Relaxed structures from a DFT study of Mg substituting for Ti at the (011) twin boundary in C54 TiSi2

They can include metastable forms and reference structures, such as a clean host or a free molecule. Learned potentials proposed many of the starting structures, and made any amorphous part.

A bicrystal and its third vector (MgSi128Ti63), relaxed in r2SCAN:
192
Lattice="9.5577 5.9227 0 -9.5577 5.9227 0 0 0 23.9237" pbc="T T T"
Ti -0.639 1.708 0
Ti -4.143 4.67 0
Ti 0.638 4.67 0
Ti 5.414 4.67 0
Ti -5.418 7.631 0
Ti -0.641 7.631 0
Ti 4.139 7.631 0
Ti 0.638 10.591 0
Si -3.003 2.646 1.153
Si 1.778 2.645 1.154
Si -6.558 5.608 1.154
Si -1.779 5.608 1.153
Si 2.999 5.607 1.154
Si 7.778 5.608 1.154
Si -3.002 8.571 1.153
Si 1.778 8.569 1.154
Si 0.604 0.646 1.992
Si -5.385 3.607 1.991
Si -0.605 3.608 1.991
Si 4.173 3.608 1.991
Si -4.174 6.57 1.99
Si 0.603 6.57 1.994
Si 5.38 6.57 1.993
Si -0.607 9.53 1.992
Ti -1.78 1.571 3.026
Ti -3.002 4.534 3.026
Ti 1.777 4.534 3.028
Ti 6.556 4.534 3.028
Ti -6.556 7.494 3.025
Ti -1.778 7.493 3.025
Ti 2.999 7.494 3.028
Ti 1.777 10.456 3.027
Si 0.59 2.502 3.975
Si -5.365 5.467 3.977
Si -0.591 5.469 3.979
Si 4.19 5.465 3.979
Si -4.19 8.429 3.978
Si 0.586 8.426 3.98
Si 5.365 8.43 3.979
Si -0.591 11.388 3.976
Si -1.789 3.515 5.016
Si 2.993 3.516 5.018
Si -7.77 6.476 5.014
Si -2.99 6.478 5.02
Si 1.785 6.48 5.022
Si 6.561 6.475 5.017
Si -1.787 9.439 5.023
Si 2.993 9.443 5.019
Ti -0.598 1.478 5.97
Ti -4.183 4.438 5.977
Ti 0.597 4.433 5.966
Ti 5.376 4.435 5.979
Ti -5.373 7.399 5.976
Ti -0.597 7.4 5.991
Ti 4.176 7.4 5.976
Ti 0.597 10.363 5.97
Si -2.994 2.398 6.924
Si 1.788 2.395 6.924
Si -6.565 5.36 6.923
Si -1.788 5.355 6.928
Si 2.992 5.355 6.925
Si 7.766 5.362 6.925
Si -2.987 8.318 6.934
Si 1.788 8.324 6.927
Si 0.594 0.452 7.956
Si -5.373 3.415 7.977
Si -0.588 3.4 7.962
Si 4.186 3.408 7.969
Si -4.189 6.369 7.979
Si 0.598 6.376 7.99
Si 5.367 6.375 7.976
Si -0.592 9.346 7.975
Ti -1.788 1.382 8.921
Ti -3.001 4.331 8.922
Ti 1.782 4.328 8.912
Ti 6.565 4.346 8.927
Ti -6.563 7.304 8.924
Ti -1.781 7.292 8.93
Ti 2.994 7.305 8.938
Ti 1.779 10.275 8.918
Si -0.592 5.176 9.864
Si 0.599 8.236 9.896
Si -0.589 11.21 9.937
Si 0.602 2.297 9.962
Si -5.394 5.26 9.956
Si 4.187 5.258 9.958
Si 5.384 8.217 9.961
Si -4.181 8.252 9.963
Si -1.794 3.258 10.813
Si 2.988 3.27 10.807
Si -7.774 6.226 10.806
Si -3.112 6.221 10.769
Si 1.842 6.168 10.797
Si 6.569 6.22 10.807
Si 2.985 9.191 10.81
Si -1.726 9.255 10.807
Ti -0.628 1.24 11.963
Ti -4.136 4.195 11.962
Ti 0.644 4.166 11.962
Ti 5.424 4.181 11.963
Mg -0.676 6.963 11.963
Ti -5.409 7.185 11.963
Ti 4.143 7.166 11.963
Ti 0.616 10.149 11.962
Si -1.793 3.259 13.111
Si 2.989 3.271 13.118
Si -7.774 6.225 13.119
Si 1.84 6.168 13.128
Si 6.568 6.22 13.118
Si 2.986 9.191 13.115
Si -1.725 9.254 13.12
Si -3.111 6.221 13.156
Si 0.601 2.297 13.964
Si -5.395 5.261 13.967
Si 4.185 5.26 13.965
Si 0.599 8.235 14.028
Si 5.383 8.217 13.964
Si -4.181 8.252 13.962
Si -0.591 11.211 13.985
Si -0.593 5.177 14.062
Ti -1.788 1.383 15.001
Ti -3.002 4.331 15.003
Ti 1.781 4.329 15.013
Ti 6.564 4.347 14.997
Ti -6.564 7.305 14.999
Ti -1.781 7.292 14.994
Ti 2.994 7.307 14.986
Ti 1.778 10.274 15.007
Si -5.374 3.414 15.947
Si -4.19 6.368 15.946
Si 0.599 6.377 15.936
Si 5.366 6.375 15.949
Si -0.593 9.345 15.95
Si 0.593 0.45 15.969
Si -0.588 3.399 15.962
Si 4.185 3.407 15.956
Si -2.994 2.398 16.999
Si 1.787 2.396 16.998
Si -6.565 5.36 17.002
Si -1.788 5.354 16.996
Si 2.991 5.354 17
Si 7.766 5.361 16.999
Si -2.988 8.319 16.989
Si 1.787 8.325 16.996
Ti -4.183 4.44 17.945
Ti 5.375 4.437 17.943
Ti -5.373 7.398 17.949
Ti -0.598 7.399 17.935
Ti 4.176 7.399 17.949
Ti -0.599 1.476 17.955
Ti 0.597 4.435 17.956
Ti 0.597 10.365 17.953
Si -1.789 3.514 18.909
Si 2.993 3.516 18.905
Si -7.77 6.478 18.909
Si -2.991 6.48 18.903
Si 1.785 6.481 18.9
Si 6.56 6.476 18.906
Si -1.788 9.439 18.901
Si 2.993 9.443 18.905
Si 0.591 2.503 19.949
Si -5.365 5.468 19.945
Si -0.591 5.47 19.943
Si 4.189 5.466 19.943
Si -4.19 8.43 19.945
Si 0.585 8.428 19.944
Si 5.364 8.431 19.945
Si -0.591 11.388 19.947
Ti -1.779 1.571 20.897
Ti -3.002 4.533 20.899
Ti 1.777 4.533 20.897
Ti 6.556 4.533 20.898
Ti -6.556 7.495 20.898
Ti -1.778 7.494 20.898
Ti 2.999 7.494 20.896
Ti 1.777 10.456 20.898
Si 0.604 0.646 21.932
Si -5.385 3.607 21.932
Si -0.605 3.608 21.932
Si 4.173 3.608 21.932
Si -4.174 6.57 21.933
Si 0.603 6.57 21.929
Si 5.38 6.57 21.93
Si -0.607 9.53 21.931
Si -3.003 2.646 22.77
Si 1.778 2.645 22.769
Si -6.558 5.608 22.769
Si -1.779 5.608 22.77
Si 2.999 5.607 22.769
Si 7.778 5.608 22.769
Si -3.002 8.571 22.77
Si 1.778 8.569 22.769

A bicrystal and its third vector (MgSi32Ti15), relaxed in r2SCAN:
{"group": "Pm", "cell": {"a": 4.779, "b": 23.982, "c": 5.923, "beta": 90.0}, "sites": [["Mg", "1a", 0.8568, 0, 0.1824], ["Si", "2c", 0.1233, 0.3342, 0.4237], ["Si", "2c", 0.125, 0.086, 0.392], ["Si", "2c", 0.1259, 0.1672, 0.0779], ["Si", "2c", 0.1271, 0.417, 0.1095], ["Si", "2c", 0.3594, 0.051, 0.0379], ["Si", "2c", 0.3725, 0.4519, 0.4472], ["Si", "2c", 0.374, 0.2908, 0.0946], ["Si", "2c", 0.3756, 0.211, 0.4052], ["Si", "2c", 0.6268, 0.2116, 0.9049], ["Si", "2c", 0.6273, 0.2908, 0.5944], ["Si", "2c", 0.6284, 0.4519, 0.947], ["Si", "2c", 0.6297, 0.0482, 0.5624], ["Si", "2c", 0.8739, 0.417, 0.6091], ["Si", "2c", 0.8764, 0.1676, 0.5762], ["Si", "2c", 0.8774, 0.0892, 0.8778], ["Si", "2c", 0.8776, 0.3341, 0.9238], ["Ti", "1a", 0.1349, 0, 0.7021], ["Ti", "1b", 0.134, 0.5, 0.7885], ["Ti", "1b", 0.8669, 0.5, 0.2886], ["Ti", "2c", 0.1265, 0.251, 0.7497], ["Ti", "2c", 0.3726, 0.3737, 0.7661], ["Ti", "2c", 0.3745, 0.1288, 0.7304], ["Ti", "2c", 0.6233, 0.1269, 0.2328], ["Ti", "2c", 0.6285, 0.3738, 0.2657], ["Ti", "2c", 0.8753, 0.2507, 0.2499]]}
